Relaxed structures: I4mm BaSrTi2O6(110) [perovskite (100)] on Fd-3m MgAl2O4(100)

1 cell of BaSrTi2O6(110) on 1 of MgAl2O4(100), with [1-1-1] along [011]; the film is strained by +2.2% and +1.7% in the plane and −1.0% along its normal. The learned potential PET-MAD placed the film on the substrate, for up to three pairs of terminations. DFT then relaxed up to 6 Å on each side of the interface, with the rest of the substrate held and the rest of the film rigid, and the same atoms of each slab alone.

The interface (18 Al, 5 Ba, 9 Mg, 66 O, 5 Sr and 10 Ti atoms), relaxed in r2SCAN+rVV10:
113
Lattice="5.7005 0 0 0 5.7005 0 0 0 51.2" pbc="T T F"
O 1.285 3.203 6.681
O 4.088 4.568 7.229
Al 5.66 3.941 7.314
Mg 2.751 3.095 7.852
O 5.614 1.124 8.925
O 2.785 1.272 9.031
Al 4.183 5.614 8.964
O 0.094 4.374 9.055
Al 1.347 0.054 9.289
O 2.715 4.439 9.3
Mg 0.008 2.702 10.095
O 4.086 0.012 10.974
O 1.56 0.078 11.093
Al 2.87 1.448 11.117
Al 2.835 4.282 11.138
O 1.573 2.844 11.24
O 4.125 2.849 11.218
Mg 5.639 5.698 12.14
O 2.85 1.578 13.031
O 2.85 4.122 13.031
Al 1.425 2.85 13.14
Al 4.275 2.85 13.14
O 0 1.578 13.248
O 0 4.122 13.248
Mg 2.85 0 14.147
O 1.272 2.85 15.047
O 4.429 2.85 15.047
Al 0 1.425 15.155
Al 0 4.275 15.155
O 1.272 0 15.264
O 4.429 0 15.264
Mg 2.85 2.85 16.163
O 0 1.272 17.062
O 0 4.429 17.062
Al 1.425 0 17.171
Al 4.275 0 17.171
O 2.85 1.272 17.279
O 2.85 4.429 17.279
Mg 0 2.85 18.178
O 1.578 0 19.078
O 4.122 0 19.078
Al 2.85 1.425 19.186
Al 2.85 4.275 19.186
O 1.578 2.85 19.294
O 4.122 2.85 19.294
Mg 5.696 5.641 20.188
O 2.858 1.567 21.095
O 2.852 4.133 21.121
O 5.663 1.561 21.232
Al 1.43 2.837 21.187
Al 4.263 2.869 21.209
O 0.015 4.083 21.34
Mg 2.921 0.022 22.298
Al 5.651 1.326 23.034
O 1.276 2.725 23.034
O 4.431 2.787 23.224
Al 0.048 4.198 23.332
O 4.567 5.604 23.302
O 1.29 0.078 23.439
Mg 2.718 2.764 24.347
O 0.841 4.037 25.087
O 2.898 1.114 25.232
Al 1.644 5.617 25.282
O 4.718 2.546 26.971
O 1.842 5.369 27.025
O 4.783 5.453 27.014
Ti 3.569 1.046 27.06
Ti 0.514 3.714 27.091
O 1.796 2.511 27.225
Sr 0.637 0.953 28.943
Ba 3.367 3.926 28.942
O 3.332 1.054 28.972
O 0.405 3.986 28.982
Ti 3.501 1.066 30.925
O 1.86 2.518 30.89
O 4.716 2.478 30.927
Ti 0.628 3.903 30.929
O 1.873 5.307 30.914
O 4.715 5.372 30.959
Ba 0.56 1.067 32.864
O 3.311 1.091 32.865
O 0.428 3.912 32.865
Sr 3.457 3.907 32.864
Ti 3.49 1.066 34.815
O 1.859 2.512 34.83
O 4.726 2.46 34.822
Ti 0.639 3.916 34.816
O 1.875 5.31 34.813
O 4.709 5.362 34.806
Sr 0.606 1.057 36.769
O 3.278 1.062 36.771
O 0.461 3.942 36.771
Ba 3.411 3.917 36.769
Ti 3.49 1.066 38.721
O 1.859 2.512 38.711
O 4.726 2.46 38.718
Ti 0.64 3.917 38.72
O 1.876 5.31 38.727
O 4.709 5.362 38.736
Ba 0.561 1.067 40.625
Sr 3.465 3.917 40.638
O 3.325 1.085 40.66
O 0.396 3.909 40.652
O 1.908 2.52 42.61
O 1.915 5.305 42.59
Ti 3.471 1.064 42.661
O 4.76 2.462 42.675
Ti 0.627 3.912 42.66
O 4.753 5.367 42.654
Sr 0.634 1.048 44.244
O 3.21 1.054 44.53
O 0.497 3.945 44.535
Ba 3.425 3.919 44.526

The strained slab of I4mm BaSrTi2O6(110) [perovskite (100)] alone (5 Ba, 30 O, 5 Sr and 10 Ti atoms), relaxed in r2SCAN+rVV10:
50
Lattice="5.7005 0 0 0 5.7005 0 0 0 30.72" pbc="T T F"
O 1.82 2.539 6.62
O 4.705 2.453 6.624
O 1.821 5.332 6.614
O 4.705 5.412 6.618
Ti 3.52 1.082 6.712
Ti 0.658 3.937 6.713
Sr 0.612 1.085 8.387
O 3.287 1.079 8.548
Ba 3.417 3.933 8.48
O 0.475 3.942 8.551
Ti 3.519 1.082 10.519
O 1.889 2.542 10.496
O 4.734 2.479 10.501
Ti 0.672 3.932 10.52
O 1.893 5.322 10.509
O 4.729 5.384 10.515
Ba 0.577 1.081 12.442
O 3.328 1.105 12.443
O 0.445 3.926 12.444
Sr 3.474 3.921 12.442
Ti 3.507 1.081 14.393
O 1.876 2.526 14.408
O 4.743 2.474 14.4
Ti 0.656 3.93 14.394
O 1.893 5.324 14.391
O 4.726 5.376 14.384
Sr 0.623 1.071 16.348
O 3.295 1.076 16.349
Ba 3.428 3.931 16.348
O 0.478 3.956 16.349
Ti 3.507 1.08 18.299
O 1.876 2.526 18.289
O 4.743 2.474 18.297
Ti 0.657 3.931 18.299
O 1.893 5.324 18.305
O 4.726 5.376 18.314
Ba 0.578 1.081 20.203
O 3.342 1.099 20.238
O 0.413 3.923 20.23
Sr 3.482 3.931 20.216
Ti 3.488 1.079 22.239
O 1.925 2.534 22.189
Ti 0.644 3.926 22.238
O 1.933 5.319 22.168
O 4.77 5.381 22.232
O 4.777 2.477 22.253
Sr 0.651 1.062 23.822
O 3.227 1.069 24.108
Ba 3.442 3.933 24.104
O 0.514 3.959 24.113

The interface (18 Al, 5 Ba, 9 Mg, 66 O, 5 Sr and 10 Ti atoms), relaxed in r2SCAN+rVV10:
113
Lattice="5.7005 0 0 0 5.7005 0 0 0 51.2" pbc="T T F"
O 1.285 3.203 6.615
Al 5.66 3.941 7.249
O 4.088 4.568 7.164
Mg 2.751 3.095 7.786
O 5.614 1.124 8.86
Al 4.183 5.614 8.898
O 2.785 1.272 8.966
O 0.094 4.374 8.99
Al 1.347 0.054 9.224
O 2.715 4.439 9.235
Mg 0.008 2.702 10.029
O 4.086 0.012 10.908
O 1.56 0.078 11.027
Al 2.87 1.448 11.052
Al 2.835 4.282 11.073
O 1.573 2.844 11.175
O 4.125 2.849 11.153
Mg 5.639 5.698 12.075
O 2.85 1.578 12.966
O 2.85 4.122 12.966
Al 1.425 2.85 13.075
Al 4.275 2.85 13.075
O 0 1.578 13.183
O 0 4.122 13.183
Mg 2.85 0 14.082
O 1.272 2.85 14.982
O 4.429 2.85 14.982
Al 0 1.425 15.09
Al 0 4.275 15.09
O 1.272 0 15.198
O 4.429 0 15.198
Mg 2.85 2.85 16.098
O 0 1.272 16.997
O 0 4.429 16.997
Al 1.425 0 17.105
Al 4.275 0 17.105
O 2.85 1.272 17.214
O 2.85 4.429 17.214
Mg 0 2.85 18.113
O 1.578 0 19.012
O 4.122 0 19.012
Al 2.85 1.425 19.121
Al 2.85 4.275 19.121
O 1.578 2.85 19.229
O 4.122 2.85 19.229
Mg 5.696 5.636 20.116
O 2.858 1.559 21.032
Al 1.425 2.831 21.11
Al 4.257 2.869 21.148
O 2.853 4.136 21.064
O 5.632 1.55 21.157
O 5.698 4.089 21.279
Mg 2.933 0.02 22.278
O 1.277 2.705 22.92
Al 5.66 1.324 22.958
O 4.458 2.781 23.185
O 1.254 0.07 23.33
Al 0.12 4.187 23.267
O 4.562 5.6 23.379
Mg 2.713 2.811 24.254
O 1.157 3.995 25.009
Al 1.438 0.004 25.273
O 2.537 1.306 25.34
O 0.925 0.107 26.978
Ba 3.995 0.16 27.13
O 4.185 3.062 27.168
Sr 1.057 2.91 27.257
O 2.586 1.577 28.954
Ti 3.876 2.995 28.961
O 2.565 4.41 28.965
Ti 1.013 0.109 29.07
O 5.448 1.506 29.065
O 5.451 4.455 29.131
O 1.249 0.148 30.971
Sr 3.887 0.144 30.99
Ba 1.095 2.978 31
O 4.008 2.969 30.994
Ti 1.005 0.137 32.925
O 5.486 1.541 32.939
O 2.619 1.593 32.931
Ti 3.855 2.986 32.924
O 2.636 4.391 32.914
O 5.469 4.443 32.922
O 1.184 0.111 34.879
Ba 3.934 0.136 34.878
Sr 1.038 2.996 34.878
O 4.067 2.991 34.88
Ti 1.005 0.136 36.829
O 5.486 1.541 36.819
O 2.619 1.593 36.827
Ti 3.855 2.987 36.83
O 2.636 4.391 36.844
O 5.469 4.443 36.836
O 1.216 0.141 38.785
Sr 3.888 0.146 38.784
Ba 1.084 2.986 38.783
O 4.034 2.961 38.785
Ti 0.989 0.136 40.705
O 5.481 1.527 40.733
O 2.635 1.588 40.724
Ti 3.843 2.986 40.706
O 2.638 4.383 40.711
O 5.471 4.449 40.717
O 1.186 0.127 42.674
Ba 3.94 0.133 42.744
O 4.072 2.99 42.677
Sr 1.045 2.98 42.837
Ti 1.003 0.13 44.515
Ti 3.842 2.984 44.517
O 5.539 1.528 44.617
O 2.653 1.616 44.611
O 2.658 4.355 44.62
O 5.541 4.436 44.62

The strained slab of I4mm BaSrTi2O6(110) [perovskite (100)] alone (5 Ba, 30 O, 5 Sr and 10 Ti atoms), relaxed in r2SCAN+rVV10:
50
Lattice="5.7005 0 0 0 5.7005 0 0 0 30.72" pbc="T T F"
O 1.179 0.068 6.602
Ba 3.965 0.123 6.617
O 4.173 2.986 6.608
Sr 1.054 3.007 6.89
Ti 1.06 0.129 8.48
O 5.477 1.517 8.526
O 2.625 1.57 8.465
Ti 3.917 2.977 8.479
O 2.633 4.371 8.495
O 5.466 4.431 8.559
O 1.28 0.128 10.483
Sr 3.921 0.126 10.504
O 4.057 2.943 10.475
Ba 1.125 2.972 10.517
Ti 1.043 0.12 12.418
O 5.524 1.525 12.432
O 2.657 1.577 12.424
Ti 3.893 2.97 12.417
O 2.674 4.375 12.408
O 5.507 4.427 12.415
O 1.221 0.095 14.373
Ba 3.972 0.12 14.371
Sr 1.076 2.98 14.372
O 4.104 2.975 14.373
Ti 1.042 0.12 16.323
O 5.524 1.525 16.313
O 2.657 1.577 16.32
Ti 3.893 2.97 16.323
O 2.674 4.375 16.338
O 5.507 4.427 16.329
O 1.254 0.124 18.278
Sr 3.926 0.13 18.277
O 4.072 2.945 18.278
Ba 1.122 2.97 18.277
Ti 1.027 0.12 20.198
O 5.519 1.511 20.226
O 2.672 1.572 20.218
Ti 3.881 2.97 20.2
O 2.676 4.367 20.204
O 5.509 4.433 20.211
O 1.224 0.111 22.167
Ba 3.977 0.117 22.237
O 4.11 2.974 22.171
Sr 1.083 2.963 22.33
Ti 1.041 0.114 24.009
Ti 3.88 2.968 24.011
O 5.577 1.512 24.11
O 2.691 1.6 24.105
O 2.696 4.339 24.114
O 5.579 4.42 24.114
